Relaxed surfaces of Sr2CuB2O6 (P21/c)

Miller indices refer to the conventional cell with roughly a = 5.7 Å, b = 8.8 Å, c = 6.0 Å, beta = 117.0°. A slab's termination, or an adsorbate's site, needn't be the most stable one. Unless it was free, the lattice is the bulk crystal's, which may come from another functional.

A (001) slab with OH added as an adsorbate (8 B, 4 Cu, 1 H, 25 O and 8 Sr atoms, net moment 3 μB), relaxed in r2SCAN with the first 15 atoms held:
46
Lattice="5.7287 0 0 0 8.8212 0 0 0 25.4481" pbc="T T F"
O 0.268 1.532 6.493
O 1.253 3.689 6.471
B 1.436 2.332 6.624
Sr 4.37 3.326 6.634
O 2.619 1.753 6.944
Cu 0.089 0.018 7.474
O 5.53 7.123 8.079
B 4.23 6.618 8.191
O 3.12 7.36 8.235
O 4.169 5.206 8.271
Sr 1.516 5.308 8.309
O 4.674 2.727 9.12
O 0.313 0.79 9.218
Sr 2.93 0.883 9.208
B 0.206 2.194 9.306
O 1.299 2.944 9.56
Cu 4.39 4.401 10.06
O 1.726 5.855 10.741
O 4.11 6.06 11.017
B 2.841 6.608 10.956
Sr 0.105 7.887 11.027
O 2.73 7.991 11.154
O 4.675 3.578 11.787
O 3.295 1.646 11.903
Sr 1.565 3.474 11.928
B 4.562 2.194 11.986
O 5.669 1.437 12.228
Cu 3.008 0.002 12.874
O 0.362 7.345 13.396
Sr 4.453 5.297 13.718
B 1.463 6.621 13.678
O 1.365 5.211 13.787
O 2.722 7.159 13.832
O 1.912 2.798 14.484
B 3.199 2.251 14.639
O 3.21 0.836 14.658
Sr 0.194 0.98 14.676
O 4.322 2.961 14.692
Cu 1.554 4.351 15.428
O 4.74 6.162 15.984
O 1.389 5.917 16.337
B 0.207 6.712 16.258
Sr 3.025 7.768 16.301
O 0.444 8.05 16.456
O 1.552 3.383 16.926
H 1.392 4.04 17.615

A (001) slab with OH added as an adsorbate (8 B, 4 Cu, 1 H, 25 O and 8 Sr atoms, net moment 3 μB), relaxed in r2SCAN with the first 15 atoms held:
46
Lattice="5.7287 0 0 0 8.8212 0 0 0 25.4481" pbc="T T F"
O 0.268 1.532 6.493
O 1.253 3.689 6.471
B 1.436 2.332 6.624
Sr 4.37 3.326 6.634
O 2.619 1.753 6.944
Cu 0.089 0.018 7.474
O 5.53 7.123 8.079
B 4.23 6.618 8.191
O 3.12 7.36 8.235
O 4.169 5.206 8.271
Sr 1.516 5.308 8.309
O 4.674 2.727 9.12
O 0.313 0.79 9.218
Sr 2.93 0.883 9.208
B 0.206 2.194 9.306
O 1.3 2.944 9.559
Cu 4.392 4.402 10.06
O 1.726 5.858 10.742
O 4.111 6.062 11.017
B 2.842 6.611 10.955
Sr 0.105 7.892 11.034
O 2.733 7.994 11.154
O 4.679 3.579 11.787
O 3.298 1.647 11.905
Sr 1.569 3.476 11.927
B 4.566 2.195 11.987
O 5.672 1.439 12.234
Cu 3.008 0.006 12.876
O 0.358 7.35 13.402
Sr 4.444 5.3 13.716
B 1.459 6.627 13.68
O 1.363 5.216 13.786
O 2.718 7.165 13.835
O 1.916 2.8 14.472
B 3.203 2.253 14.636
O 3.215 0.84 14.66
Sr 0.191 0.992 14.691
O 4.324 2.966 14.687
Cu 1.547 4.349 15.423
O 4.734 6.158 15.987
O 1.382 5.916 16.336
B 0.199 6.712 16.262
Sr 3.023 7.77 16.296
O 0.436 8.051 16.459
O 1.529 3.36 16.907
H 1.313 3.996 17.6

A (001) slab with O added as an adsorbate (8 B, 4 Cu, 25 O and 8 Sr atoms, net moment 4 μB), relaxed in r2SCAN with the first 15 atoms held:
45
Lattice="5.7287 0 0 0 8.8212 0 0 0 25.4481" pbc="T T F"
O 0.268 1.532 6.493
O 1.253 3.689 6.471
B 1.436 2.332 6.624
Sr 4.37 3.326 6.634
O 2.619 1.753 6.944
Cu 0.089 0.018 7.474
O 5.53 7.123 8.079
B 4.23 6.618 8.191
O 3.12 7.36 8.235
O 4.169 5.206 8.271
Sr 1.516 5.308 8.309
O 4.674 2.727 9.12
O 0.313 0.79 9.218
Sr 2.93 0.883 9.208
B 0.206 2.194 9.306
O 1.297 2.946 9.568
Cu 4.393 4.409 10.059
O 1.745 5.855 10.733
B 2.856 6.613 10.947
O 4.13 6.076 11.015
Sr 0.121 7.9 11.034
O 2.737 7.995 11.151
O 4.648 3.599 11.793
O 3.27 1.662 11.906
Sr 1.562 3.481 11.935
B 4.538 2.212 11.979
O 5.649 1.458 12.199
Cu 3.007 0.005 12.87
O 0.412 7.42 13.433
O 1.356 5.245 13.723
Sr 4.501 5.319 13.724
B 1.497 6.646 13.667
O 2.768 7.15 13.841
O 3.2 0.824 14.627
Sr 0.137 0.943 14.651
B 3.154 2.228 14.678
O 1.852 2.744 14.715
O 4.255 2.985 14.672
Cu 1.655 4.417 15.424
O 4.886 6.18 16.036
B 0.349 6.585 16.438
Sr 3.147 7.799 16.351
O 1.523 5.865 16.514
O 5.251 0.042 16.841
O 0.658 7.947 16.783

A (001) slab with O added as an adsorbate (8 B, 4 Cu, 25 O and 8 Sr atoms, net moment 2 μB), relaxed in r2SCAN with the first 15 atoms held:
45
Lattice="5.7287 0 0 0 8.8212 0 0 0 25.4481" pbc="T T F"
O 0.268 1.532 6.493
O 1.253 3.689 6.471
B 1.436 2.332 6.624
Sr 4.37 3.326 6.634
O 2.619 1.753 6.944
Cu 0.089 0.018 7.474
O 5.53 7.123 8.079
B 4.23 6.618 8.191
O 3.12 7.36 8.235
O 4.169 5.206 8.271
Sr 1.516 5.308 8.309
O 4.674 2.727 9.12
O 0.313 0.79 9.218
Sr 2.93 0.883 9.208
B 0.206 2.194 9.306
O 1.299 2.945 9.562
Cu 4.391 4.402 10.059
O 1.73 5.856 10.742
O 4.115 6.063 11.013
B 2.845 6.611 10.953
Sr 0.109 7.887 11.026
O 2.735 7.994 11.15
O 4.669 3.58 11.79
O 3.285 1.651 11.908
Sr 1.563 3.481 11.933
B 4.555 2.196 11.981
O 5.662 1.439 12.217
Cu 3.003 0.005 12.874
O 0.365 7.351 13.397
Sr 4.449 5.308 13.715
B 1.465 6.627 13.685
O 1.369 5.214 13.795
O 2.725 7.166 13.827
O 1.897 2.806 14.514
O 3.198 0.839 14.658
Sr 0.181 0.962 14.655
B 3.185 2.252 14.661
O 4.307 2.966 14.721
Cu 1.568 4.379 15.454
O 4.738 6.169 15.968
B 0.195 6.745 16.241
O 1.399 5.992 16.277
Sr 3.039 7.786 16.333
O 0.4 8.089 16.449
O 1.647 3.503 16.977

A (001) slab with O2H added as an adsorbate (8 B, 4 Cu, 1 H, 26 O and 8 Sr atoms, net moment 3 μB), relaxed in r2SCAN with the first 15 atoms held:
47
Lattice="5.7287 0 0 0 8.8212 0 0 0 25.4481" pbc="T T F"
O 0.268 1.532 6.493
O 1.253 3.689 6.471
B 1.436 2.332 6.624
Sr 4.37 3.326 6.634
O 2.619 1.753 6.944
Cu 0.089 0.018 7.474
O 5.53 7.123 8.079
B 4.23 6.618 8.191
O 3.12 7.36 8.235
O 4.169 5.206 8.271
Sr 1.516 5.308 8.309
O 4.674 2.727 9.12
O 0.313 0.79 9.218
Sr 2.93 0.883 9.208
B 0.206 2.194 9.306
O 1.297 2.945 9.566
Cu 4.39 4.4 10.061
O 1.728 5.844 10.741
O 4.112 6.059 11.013
B 2.841 6.602 10.951
Sr 0.107 7.878 11.017
O 2.726 7.985 11.141
O 4.661 3.581 11.798
O 3.29 1.643 11.888
Sr 1.566 3.477 11.939
B 4.555 2.194 11.97
O 5.666 1.441 12.204
Cu 3.007 8.814 12.857
O 0.356 7.348 13.391
Sr 4.454 5.301 13.737
B 1.453 6.616 13.68
O 1.338 5.205 13.796
O 2.714 7.152 13.824
O 3.233 0.826 14.618
Sr 0.2 0.94 14.622
O 1.932 2.802 14.561
B 3.213 2.235 14.681
O 4.34 2.949 14.776
Cu 1.629 4.393 15.464
O 4.724 6.17 15.998
B 0.185 6.753 16.249
O 1.39 6.003 16.292
Sr 3.022 7.807 16.327
O 0.38 8.103 16.44
O 1.851 3.66 17.126
O 2.748 2.578 17.18
H 3.611 3.028 17.161

A (001) slab with O2H added as an adsorbate (8 B, 4 Cu, 1 H, 26 O and 8 Sr atoms, net moment 3 μB), relaxed in r2SCAN with the first 15 atoms held:
47
Lattice="5.7287 0 0 0 8.8212 0 0 0 25.4481" pbc="T T F"
O 0.268 1.532 6.493
O 1.253 3.689 6.471
B 1.436 2.332 6.624
Sr 4.37 3.326 6.634
O 2.619 1.753 6.944
Cu 0.089 0.018 7.474
O 5.53 7.123 8.079
B 4.23 6.618 8.191
O 3.12 7.36 8.235
O 4.169 5.206 8.271
Sr 1.516 5.308 8.309
O 4.674 2.727 9.12
O 0.313 0.79 9.218
Sr 2.93 0.883 9.208
B 0.206 2.194 9.306
O 1.299 2.944 9.561
Cu 4.397 4.404 10.058
O 1.738 5.863 10.73
O 4.123 6.065 11.019
B 2.852 6.616 10.951
Sr 0.12 7.893 11.047
O 2.744 7.999 11.156
O 4.695 3.579 11.784
O 3.299 1.657 11.91
Sr 1.577 3.465 11.933
B 4.57 2.197 11.991
O 5.67 1.434 12.244
Cu 3.018 0.021 12.882
O 0.403 7.319 13.423
O 1.503 5.203 13.722
Sr 4.457 5.302 13.677
B 1.527 6.615 13.672
O 2.773 7.193 13.84
O 1.857 2.758 14.564
O 3.217 0.844 14.68
Sr 0.134 0.993 14.708
B 3.16 2.257 14.657
O 4.263 3.003 14.673
Cu 1.457 4.365 15.411
O 4.703 5.993 16.079
O 1.363 5.992 16.235
B 0.137 6.689 16.262
Sr 3.051 7.739 16.303
O 0.215 8.042 16.437
O 0.824 3.336 16.778
H 5.114 4.494 17.134
O 0.049 4.018 17.699

A (001) slab with O2H added as an adsorbate (8 B, 4 Cu, 1 H, 26 O and 8 Sr atoms, net moment 3 μB), relaxed in r2SCAN with the first 15 atoms held:
47
Lattice="5.7287 0 0 0 8.8212 0 0 0 25.4481" pbc="T T F"
O 0.268 1.532 6.493
O 1.253 3.689 6.471
B 1.436 2.332 6.624
Sr 4.37 3.326 6.634
O 2.619 1.753 6.944
Cu 0.089 0.018 7.474
O 5.53 7.123 8.079
B 4.23 6.618 8.191
O 3.12 7.36 8.235
O 4.169 5.206 8.271
Sr 1.516 5.308 8.309
O 4.674 2.727 9.12
O 0.313 0.79 9.218
Sr 2.93 0.883 9.208
B 0.206 2.194 9.306
O 1.299 2.944 9.563
Cu 4.395 4.401 10.059
O 1.735 5.859 10.738
O 4.119 6.062 11.015
B 2.85 6.612 10.951
Sr 0.114 7.889 11.037
O 2.743 7.996 11.149
O 4.687 3.577 11.787
O 3.296 1.654 11.911
Sr 1.571 3.468 11.933
B 4.568 2.194 11.989
O 5.67 1.433 12.235
Cu 3.012 0.01 12.874
O 0.384 7.333 13.404
Sr 4.461 5.301 13.704
B 1.492 6.616 13.673
O 1.421 5.202 13.764
O 2.746 7.169 13.822
O 1.879 2.786 14.56
O 3.204 0.842 14.665
Sr 0.168 0.97 14.701
B 3.179 2.255 14.657
O 4.295 2.978 14.702
Cu 1.502 4.367 15.434
O 4.742 6.164 15.962
O 1.391 5.975 16.273
B 0.196 6.74 16.252
Sr 3.039 7.746 16.287
O 0.4 8.079 16.486
O 1.018 2.228 17.083
O 1.197 3.631 17.071
H 1.834 1.941 17.513

A (001) slab with O2H added as an adsorbate (8 B, 4 Cu, 1 H, 26 O and 8 Sr atoms, net moment 3 μB), relaxed in r2SCAN with the first 15 atoms held:
47
Lattice="5.7287 0 0 0 8.8212 0 0 0 25.4481" pbc="T T F"
O 0.268 1.532 6.493
O 1.253 3.689 6.471
B 1.436 2.332 6.624
Sr 4.37 3.326 6.634
O 2.619 1.753 6.944
Cu 0.089 0.018 7.474
O 5.53 7.123 8.079
B 4.23 6.618 8.191
O 3.12 7.36 8.235
O 4.169 5.206 8.271
Sr 1.516 5.308 8.309
O 4.674 2.727 9.12
O 0.313 0.79 9.218
Sr 2.93 0.883 9.208
B 0.206 2.194 9.306
O 1.299 2.944 9.563
Cu 4.396 4.404 10.057
O 1.735 5.865 10.729
O 4.119 6.066 11.018
B 2.849 6.617 10.951
Sr 0.117 7.894 11.052
O 2.74 7.999 11.158
O 4.695 3.578 11.78
O 3.294 1.66 11.906
Sr 1.572 3.465 11.932
B 4.565 2.197 11.991
O 5.663 1.431 12.248
Cu 3.011 0.026 12.881
O 0.398 7.317 13.429
O 1.509 5.209 13.725
Sr 4.449 5.301 13.671
B 1.527 6.62 13.677
O 2.774 7.196 13.84
O 1.842 2.771 14.584
O 3.189 0.848 14.679
Sr 0.118 1.003 14.713
B 3.142 2.263 14.658
O 4.251 2.998 14.66
Cu 1.44 4.387 15.417
O 4.674 5.965 16.078
O 1.331 6.025 16.226
B 0.09 6.692 16.258
Sr 3.062 7.742 16.303
O 0.113 8.044 16.438
O 0.804 3.362 16.789
H 5.095 4.52 17.142
O 0.031 4.046 17.711

A (001) slab (8 B, 4 Cu, 24 O and 8 Sr atoms, net moment 4 μB), relaxed in r2SCAN with the first 15 atoms held:
44
Lattice="5.7287 0 0 0 8.8212 0 0 0 25.4481" pbc="T T F"
O 0.268 1.532 6.493
O 1.253 3.689 6.471
B 1.436 2.332 6.624
Sr 4.37 3.326 6.634
O 2.619 1.753 6.944
Cu 0.089 0.018 7.474
O 5.53 7.123 8.079
B 4.23 6.618 8.191
O 3.12 7.36 8.235
O 4.169 5.206 8.271
Sr 1.516 5.308 8.309
O 4.674 2.727 9.12
O 0.313 0.79 9.218
Sr 2.93 0.883 9.208
B 0.206 2.194 9.306
O 1.298 2.945 9.567
Cu 4.387 4.402 10.061
O 1.733 5.857 10.734
O 4.117 6.063 11.01
B 2.847 6.61 10.953
Sr 0.106 7.883 11.019
O 2.738 7.994 11.155
O 4.651 3.582 11.794
O 3.274 1.649 11.941
Sr 1.557 3.472 11.932
B 4.543 2.199 11.996
O 5.659 1.446 12.213
Cu 3.003 8.812 12.889
O 0.37 7.358 13.386
B 1.463 6.607 13.646
O 1.357 5.203 13.73
Sr 4.465 5.292 13.739
O 2.724 7.14 13.829
Sr 0.141 0.898 14.636
O 3.213 0.796 14.678
O 4.262 2.95 14.71
B 3.153 2.208 14.755
O 1.853 2.713 14.869
Cu 1.572 4.431 15.477
O 4.77 6.154 16.006
B 0.221 6.742 16.326
Sr 3.027 7.738 16.312
O 1.394 5.951 16.453
O 0.391 8.101 16.479
